Relaxed structures: I-4 ZnIn2Se4(100) on Pbam PbZrO3(001)

1 cell of ZnIn2Se4(100) on 1 of PbZrO3(001), with [010] along [100]; the film is strained by +3.1% and +2.2% in the plane and −2.9% along its normal. The learned potential PET-MAD placed the film on the substrate, for up to three pairs of terminations. DFT then relaxed up to 6 Å on each side of the interface, with the rest of the substrate held and the rest of the film rigid, and the same atoms of each slab alone.

The interface (16 In, 72 O, 24 Pb, 32 Se, 8 Zn and 24 Zr atoms), relaxed in r2SCAN+rVV10:
176
Lattice="5.8805 0 0 0 11.8044 0 0 0 61.44" pbc="T T F"
Pb 1.123 1.361 6.767
Pb 4.069 4.543 6.775
Pb 1.805 7.257 6.783
Pb 4.75 10.448 6.782
O 4.814 0.945 6.906
O 1.878 4.953 6.907
O 3.997 6.843 6.908
O 1.06 10.867 6.907
O 0.334 2.697 8.587
O 3.272 3.201 8.586
O 2.614 8.608 8.587
O 5.556 9.095 8.582
Zr 4.384 1.483 8.873
Zr 1.443 4.419 8.873
O 5.875 5.896 8.94
Zr 4.435 7.383 8.872
Zr 1.496 10.324 8.873
O 2.944 11.802 8.943
O 2.935 5.903 9.411
O 5.878 11.8 9.412
Pb 1.174 1.439 10.947
O 4.551 1.85 10.935
O 1.608 4.05 10.935
Pb 4.113 4.468 10.948
Pb 1.763 7.347 10.949
O 4.275 7.749 10.935
O 1.337 9.956 10.935
Pb 4.701 10.369 10.95
O 0 0 12.599
O 2.94 5.902 12.599
O 2.94 0 12.806
O 0 5.902 12.806
Zr 4.36 1.469 12.987
Zr 1.42 4.433 12.987
Zr 4.46 7.371 12.987
Zr 1.52 10.335 12.987
O 0.182 2.816 13.252
O 3.122 3.086 13.252
O 2.759 8.718 13.252
O 5.699 8.989 13.252
O 4.705 1.11 15.038
Pb 1.231 1.52 15.038
Pb 4.172 4.382 15.038
O 1.764 4.792 15.038
O 4.116 7.013 15.038
Pb 1.709 7.422 15.038
Pb 4.649 10.284 15.038
O 1.176 10.694 15.038
O 0.182 2.816 16.824
O 3.122 3.086 16.824
O 2.759 8.718 16.824
O 5.699 8.989 16.824
Zr 4.36 1.469 17.089
Zr 1.42 4.433 17.089
Zr 4.46 7.371 17.089
Zr 1.52 10.335 17.089
O 2.94 0 17.27
O 0 5.902 17.27
O 0 0 17.477
O 2.94 5.902 17.477
Pb 1.189 1.45 19.134
O 4.562 1.858 19.134
O 1.622 4.045 19.134
Pb 4.129 4.452 19.134
Pb 1.752 7.352 19.134
O 4.259 7.76 19.134
O 1.319 9.947 19.134
Pb 4.692 10.354 19.134
O 0 0 20.792
O 2.94 5.902 20.792
O 2.94 0 20.999
O 0 5.902 20.999
Zr 4.36 1.469 21.18
Zr 1.42 4.433 21.18
Zr 4.46 7.371 21.18
Zr 1.52 10.335 21.18
O 0.182 2.816 21.445
O 3.122 3.086 21.445
O 2.759 8.718 21.445
O 5.699 8.989 21.445
O 4.705 1.11 23.231
Pb 1.231 1.52 23.231
Pb 4.172 4.382 23.231
O 1.764 4.792 23.231
O 4.116 7.013 23.231
Pb 1.709 7.422 23.231
Pb 4.649 10.284 23.231
O 1.176 10.694 23.231
O 2.832 8.787 24.955
O 5.772 8.935 24.999
O 0.237 2.765 25.058
O 3.161 3.125 25.06
Zr 4.357 1.458 25.263
Zr 1.413 4.472 25.267
Zr 4.427 7.41 25.272
Zr 1.501 10.307 25.275
O 2.833 0.116 25.386
O 5.767 5.807 25.403
O 2.907 5.905 25.677
O 5.85 11.791 25.706
Pb 1.264 1.341 27.172
Pb 4.183 4.632 27.229
O 1.491 4.071 27.349
O 4.413 7.565 27.345
O 4.496 1.841 27.351
O 1.609 10.175 27.36
Pb 4.624 10.428 27.719
Pb 1.632 7.367 27.79
O 0.099 0.062 29.08
O 2.997 5.871 29.058
Zr 4.412 1.67 29.3
Zr 1.446 4.279 29.296
Zr 4.522 7.404 29.305
O 5.825 8.991 29.316
Zr 1.619 10.406 29.319
O 0.165 6.008 29.376
O 3.15 11.746 29.404
O 2.861 8.727 29.527
O 2.965 2.994 29.697
O 0.017 2.963 29.796
Se 3.652 6.618 32.054
Se 0.657 9.778 32.127
In 2.554 8.598 33.27
In 5.216 6.032 33.921
Zn 5.858 11.052 33.951
Se 1.157 1.179 34.776
Se 3.927 3.974 34.892
Se 4.077 9.867 35.06
Se 1.214 7.119 35.199
In 5.519 2.575 36.399
Zn 2.575 5.452 36.372
In 2.564 11.472 36.399
Se 4.091 7.033 37.573
Se 0.935 9.9 37.703
Se 1.276 3.996 37.849
Se 4.004 1.142 37.974
In 5.519 5.541 39.161
In 2.582 8.467 39.158
Zn 5.521 11.402 39.16
Se 1.159 1.142 40.342
Se 3.884 3.993 40.469
Se 4.216 9.898 40.618
Se 1.064 7.044 40.742
In 5.522 2.565 41.927
Zn 2.581 5.5 41.929
In 2.579 11.444 41.929
Se 4.099 7.044 43.111
Se 0.943 9.896 43.237
Se 1.276 3.996 43.387
Se 4.004 1.142 43.511
In 5.519 5.541 44.698
In 2.582 8.467 44.696
Zn 5.521 11.402 44.698
Se 1.159 1.142 45.88
Se 3.884 3.993 46.006
Se 4.216 9.898 46.155
Se 1.064 7.044 46.28
In 5.522 2.565 47.464
Zn 2.581 5.5 47.466
In 2.579 11.444 47.466
Se 4.099 7.044 48.648
Se 0.943 9.896 48.775
Se 1.276 3.996 48.924
Se 4.004 1.142 49.048
In 5.52 5.562 50.235
In 2.569 8.46 50.232
Zn 5.526 11.363 50.224
Se 0.998 1.209 51.431
Se 3.983 3.939 51.538
Se 4.192 9.891 51.726
Se 1.091 7.036 51.846
In 2.955 0.166 52.65
Zn 2.241 5.064 52.735
In 5.553 2.688 53.301
Se 1.233 4.148 54.609
Se 4.114 1.048 54.66

The strained slab of I-4 ZnIn2Se4(100) alone (16 In, 32 Se and 8 Zn atoms), relaxed in r2SCAN+rVV10:
56
Lattice="5.8805 0 0 0 11.8044 0 0 0 35.84" pbc="T T F"
Se 4.027 6.981 6.577
Se 1.025 10.097 6.618
In 2.584 8.629 7.901
Zn 0.008 10.972 8.505
In 5.195 6.116 8.586
Se 1.157 1.16 9.38
Se 3.96 4.02 9.496
Se 4.142 9.859 9.704
Se 1.272 7.152 9.794
In 5.569 2.59 10.999
Zn 2.609 5.481 10.993
In 2.617 11.499 10.992
Se 4.128 7.058 12.182
Se 0.985 9.936 12.312
Se 1.313 4.028 12.457
Se 4.041 1.174 12.582
In 5.557 5.573 13.768
In 2.619 8.499 13.766
Zn 5.558 11.434 13.768
Se 1.196 1.174 14.95
Se 3.921 4.025 15.076
Se 4.253 9.93 15.226
Se 1.101 7.076 15.35
In 5.559 2.597 16.535
Zn 2.618 5.531 16.537
In 2.616 11.475 16.537
Se 4.137 7.076 17.719
Se 0.981 9.928 17.845
Se 1.313 4.028 17.994
Se 4.041 1.174 18.119
In 5.557 5.573 19.305
In 2.619 8.499 19.303
Zn 5.558 11.434 19.305
Se 1.196 1.174 20.487
Se 3.921 4.025 20.614
Se 4.253 9.93 20.763
Se 1.101 7.076 20.887
In 5.559 2.597 22.072
Zn 2.618 5.531 22.074
In 2.616 11.475 22.074
Se 4.137 7.076 23.256
Se 0.981 9.928 23.382
Se 1.313 4.028 23.532
Se 4.041 1.174 23.656
In 5.557 5.594 24.843
In 2.606 8.492 24.84
Zn 5.563 11.395 24.832
Se 1.035 1.24 26.039
Se 4.021 3.971 26.146
Se 4.23 9.923 26.334
Se 1.128 7.068 26.454
In 2.992 0.198 27.258
Zn 2.279 5.096 27.343
In 5.591 2.72 27.909
Se 1.27 4.18 29.216
Se 4.151 1.08 29.267

The interface (16 In, 72 O, 24 Pb, 32 Se, 8 Zn and 24 Zr atoms), relaxed in r2SCAN+rVV10:
176
Lattice="5.8805 0 0 0 11.8044 0 0 0 61.44" pbc="T T F"
Pb 0.816 1.592 6.815
Pb 3.758 4.315 6.814
O 4.185 7.847 7.119
O 1.24 9.854 7.118
Pb 1.85 7.668 7.157
Pb 4.792 10.034 7.151
O 4.606 2.264 7.281
O 1.671 3.641 7.28
O 0.28 0.316 8.707
O 3.228 5.578 8.713
O 0.258 6.092 8.949
O 3.192 11.617 8.945
Zr 4.489 7.271 9.084
Zr 1.544 10.436 9.083
Zr 4.364 1.495 9.218
Zr 1.427 4.406 9.217
O 2.529 8.52 9.223
O 5.467 9.186 9.222
O 2.973 2.888 9.725
O 0.034 3.013 9.722
O 4.12 7.146 11.148
O 1.182 10.557 11.147
O 4.71 1.018 11.227
Pb 1.242 1.542 11.205
Pb 4.179 4.365 11.205
O 1.774 4.884 11.228
Pb 1.685 7.46 11.216
Pb 4.629 10.252 11.218
O 0.182 2.816 12.989
O 3.122 3.086 12.989
O 2.759 8.718 12.989
O 5.699 8.989 12.989
Zr 4.36 1.469 13.254
Zr 1.42 4.433 13.254
Zr 4.46 7.371 13.254
Zr 1.52 10.335 13.254
O 2.94 0 13.435
O 0 5.902 13.435
O 0 0 13.642
O 2.94 5.902 13.642
Pb 1.189 1.45 15.3
O 4.562 1.858 15.3
O 1.622 4.045 15.3
Pb 4.129 4.452 15.3
Pb 1.752 7.352 15.3
O 4.259 7.76 15.3
O 1.319 9.947 15.3
Pb 4.692 10.354 15.3
O 0 0 16.957
O 2.94 5.902 16.957
O 2.94 0 17.164
O 0 5.902 17.164
Zr 4.36 1.469 17.345
Zr 1.42 4.433 17.345
Zr 4.46 7.371 17.345
Zr 1.52 10.335 17.345
O 0.182 2.816 17.61
O 3.122 3.086 17.61
O 2.759 8.718 17.61
O 5.699 8.989 17.61
O 4.705 1.11 19.396
Pb 1.231 1.52 19.396
Pb 4.172 4.382 19.396
O 1.764 4.792 19.396
O 4.116 7.013 19.396
Pb 1.709 7.422 19.396
Pb 4.649 10.284 19.396
O 1.176 10.694 19.396
O 0.182 2.816 21.182
O 3.122 3.086 21.182
O 2.759 8.718 21.182
O 5.699 8.989 21.182
Zr 4.36 1.469 21.447
Zr 1.42 4.433 21.447
Zr 4.46 7.371 21.447
Zr 1.52 10.335 21.447
O 2.94 0 21.628
O 0 5.902 21.628
O 0 0 21.835
O 2.94 5.902 21.835
Pb 1.189 1.45 23.493
O 4.562 1.858 23.493
O 1.622 4.045 23.493
Pb 4.129 4.452 23.493
Pb 1.752 7.352 23.493
O 4.259 7.76 23.493
O 1.319 9.947 23.493
Pb 4.692 10.354 23.493
O 0 0 25.15
O 2.94 5.902 25.15
O 2.943 0.014 25.383
O 0.01 5.925 25.365
Zr 4.408 1.477 25.535
Zr 1.415 4.431 25.528
Zr 4.434 7.363 25.538
Zr 1.512 10.358 25.538
O 0.124 2.89 25.733
O 5.729 8.938 25.843
O 3.097 3.063 25.86
O 2.78 8.755 25.855
O 4.733 1.237 27.605
Pb 4.271 4.251 27.633
O 1.711 4.777 27.612
O 4.133 6.958 27.606
O 1.165 10.669 27.586
Pb 1.511 7.565 27.655
Pb 4.531 10.206 27.68
Pb 1.525 1.579 27.811
O 5.762 8.854 29.181
O 2.851 0.1 29.323
O 3.075 2.992 29.35
O 2.832 8.839 29.403
Zr 4.505 1.414 29.542
O 0.176 2.865 29.536
Zr 1.484 4.545 29.544
Zr 4.334 7.23 29.54
Zr 1.449 10.418 29.542
O 5.862 5.893 29.737
O 5.798 11.707 30.032
O 2.904 5.906 30.112
Se 0.127 8.653 31.891
Se 2.914 11.752 32.108
In 4.534 10.24 33.289
In 1.219 7.65 33.928
Zn 1.879 0.781 34.018
Se 3.056 2.782 34.772
Se 5.837 5.58 34.852
Se 3.197 8.696 35.109
Se 0.144 11.439 35.15
In 4.489 1.301 36.394
In 1.573 4.199 36.387
Zn 4.514 7.062 36.364
Se 0.14 8.645 37.558
Se 2.865 11.522 37.692
Se 3.206 5.624 37.839
Se 0.054 2.77 37.963
Zn 1.571 1.226 39.15
In 1.569 7.17 39.15
In 4.512 10.096 39.148
Se 3.09 2.77 40.332
Se 5.814 5.622 40.458
Se 0.266 11.526 40.607
Se 2.994 8.672 40.732
In 4.51 1.267 41.918
In 1.572 4.194 41.916
Zn 4.511 7.128 41.918
Se 0.149 8.672 43.1
Se 2.874 11.524 43.227
Se 3.206 5.624 43.376
Se 0.054 2.77 43.5
Zn 1.571 1.226 44.687
In 1.569 7.17 44.687
In 4.512 10.096 44.685
Se 3.09 2.77 45.869
Se 5.814 5.622 45.995
Se 0.266 11.526 46.145
Se 2.994 8.672 46.269
In 4.51 1.267 47.456
In 1.572 4.194 47.454
Zn 4.511 7.128 47.456
Se 0.149 8.672 48.637
Se 2.874 11.524 48.764
Se 3.206 5.624 48.913
Se 0.054 2.77 49.037
Zn 1.575 1.187 50.214
In 1.57 7.19 50.224
In 4.499 10.088 50.221
Se 2.929 2.837 51.42
Se 0.033 5.567 51.528
Se 0.242 11.519 51.715
Se 3.022 8.664 51.836
In 4.885 1.794 52.64
Zn 4.172 6.692 52.724
In 1.603 4.316 53.291
Se 0.164 2.677 54.649
Se 3.163 5.776 54.598

The interface (16 In, 72 O, 24 Pb, 32 Se, 8 Zn and 24 Zr atoms), relaxed in r2SCAN+rVV10:
176
Lattice="5.8805 0 0 0 11.8044 0 0 0 61.44" pbc="T T F"
O 0.055 2.835 6.722
O 2.994 3.064 6.723
O 2.888 8.742 6.72
O 5.832 8.959 6.71
O 2.938 0.002 6.997
Zr 4.312 1.585 7.024
Zr 1.372 4.317 7.026
O 5.872 5.895 7.002
Zr 4.505 7.492 7.024
Zr 1.564 10.216 7.027
O 2.937 5.903 7.307
O 0.001 11.802 7.306
Pb 1.255 1.322 8.822
Pb 4.201 4.589 8.819
Pb 1.68 7.224 8.831
Pb 4.617 10.495 8.838
O 4.401 1.775 8.963
O 1.453 4.12 8.964
O 4.426 7.681 8.964
O 1.484 10.019 8.966
O 0.002 0 10.561
O 2.937 5.905 10.558
O 5.878 5.901 10.9
O 2.945 11.802 10.897
Zr 4.368 1.481 11.04
Zr 1.427 4.426 11.039
Zr 4.452 7.381 11.039
Zr 1.513 10.328 11.04
O 0.182 2.816 11.297
O 3.122 3.086 11.297
O 2.759 8.718 11.297
O 5.699 8.989 11.297
O 4.705 1.11 13.083
Pb 1.231 1.52 13.083
Pb 4.172 4.382 13.083
O 1.764 4.792 13.083
O 4.116 7.013 13.083
Pb 1.709 7.422 13.083
Pb 4.649 10.284 13.083
O 1.176 10.694 13.083
O 0.182 2.816 14.869
O 3.122 3.086 14.869
O 2.759 8.718 14.869
O 5.699 8.989 14.869
Zr 4.36 1.469 15.134
Zr 1.42 4.433 15.134
Zr 4.46 7.371 15.134
Zr 1.52 10.335 15.134
O 2.94 0 15.314
O 0 5.902 15.314
O 0 0 15.521
O 2.94 5.902 15.521
Pb 1.189 1.45 17.179
O 4.562 1.858 17.179
O 1.622 4.045 17.179
Pb 4.129 4.452 17.179
Pb 1.752 7.352 17.179
O 4.259 7.76 17.179
O 1.319 9.947 17.179
Pb 4.692 10.354 17.179
O 0 0 18.837
O 2.94 5.902 18.837
O 2.94 0 19.044
O 0 5.902 19.044
Zr 4.36 1.469 19.224
Zr 1.42 4.433 19.224
Zr 4.46 7.371 19.224
Zr 1.52 10.335 19.224
O 0.182 2.816 19.49
O 3.122 3.086 19.49
O 2.759 8.718 19.49
O 5.699 8.989 19.49
O 4.705 1.11 21.276
Pb 1.231 1.52 21.276
Pb 4.172 4.382 21.276
O 1.764 4.792 21.276
O 4.116 7.013 21.276
Pb 1.709 7.422 21.276
Pb 4.649 10.284 21.276
O 1.176 10.694 21.276
O 0.182 2.816 23.061
O 3.122 3.086 23.061
O 2.759 8.718 23.061
O 5.699 8.989 23.061
Zr 4.36 1.469 23.327
Zr 1.42 4.433 23.327
Zr 4.46 7.371 23.327
Zr 1.52 10.335 23.327
O 2.94 0 23.507
O 0 5.902 23.507
O 0 0 23.714
O 2.94 5.902 23.714
Pb 1.776 7.341 25.326
Pb 4.714 10.356 25.327
Pb 1.167 1.459 25.388
O 4.584 1.872 25.375
O 1.608 4.052 25.383
Pb 4.105 4.442 25.399
O 4.259 7.713 25.383
O 1.325 9.973 25.375
O 2.826 5.976 26.995
O 5.792 11.736 26.95
O 2.88 0.081 27.395
Zr 4.38 1.486 27.441
O 5.753 5.758 27.427
Zr 1.504 10.323 27.438
Zr 1.431 4.399 27.459
Zr 4.437 7.388 27.451
O 3.315 3.246 27.621
O 0.396 2.618 27.682
O 2.751 8.727 27.711
O 5.681 8.99 27.702
O 4.803 1.014 29.411
O 1.887 4.864 29.421
O 3.995 6.862 29.428
Pb 1.767 7.214 29.407
Pb 4.699 10.492 29.393
O 1.046 10.877 29.395
Pb 1.135 1.348 29.539
Pb 4.125 4.553 29.453
Se 5.725 6.074 32.067
Se 2.693 9.204 32.092
In 4.227 7.682 33.363
Zn 1.636 10.046 33.983
In 0.982 5.161 34.084
Se 2.817 0.217 34.84
Se 5.619 3.055 34.954
Se 5.791 8.911 35.169
Se 2.952 6.198 35.27
In 1.347 1.638 36.464
Zn 4.283 4.52 36.459
In 4.27 10.551 36.459
Se 5.794 6.106 37.644
Se 2.64 8.982 37.773
Se 2.973 3.076 37.92
Se 5.702 0.222 38.044
In 1.337 4.622 39.231
In 4.279 7.548 39.229
Zn 1.338 10.482 39.231
Se 2.857 0.222 40.413
Se 5.581 3.074 40.539
Se 0.033 8.978 40.688
Se 2.761 6.124 40.813
In 1.339 1.645 41.998
Zn 4.279 4.58 41.999
In 4.277 10.524 41.999
Se 5.797 6.124 43.181
Se 2.641 8.976 43.308
Se 2.973 3.076 43.457
Se 5.702 0.222 43.581
In 1.337 4.622 44.768
In 4.279 7.548 44.766
Zn 1.338 10.482 44.768
Se 2.857 0.222 45.95
Se 5.581 3.074 46.077
Se 0.033 8.978 46.226
Se 2.761 6.124 46.35
In 1.339 1.645 47.535
Zn 4.279 4.58 47.537
In 4.277 10.524 47.537
Se 5.797 6.124 48.719
Se 2.641 8.976 48.845
Se 2.973 3.076 48.994
Se 5.702 0.222 49.119
In 1.337 4.642 50.306
In 4.266 7.54 50.303
Zn 1.343 10.443 50.295
Se 2.696 0.289 51.502
Se 5.681 3.019 51.609
Se 0.01 8.971 51.796
Se 2.789 6.116 51.917
In 4.652 11.051 52.721
Zn 3.939 4.144 52.806
In 1.371 1.768 53.372
Se 5.811 0.129 54.73
Se 2.93 3.228 54.679
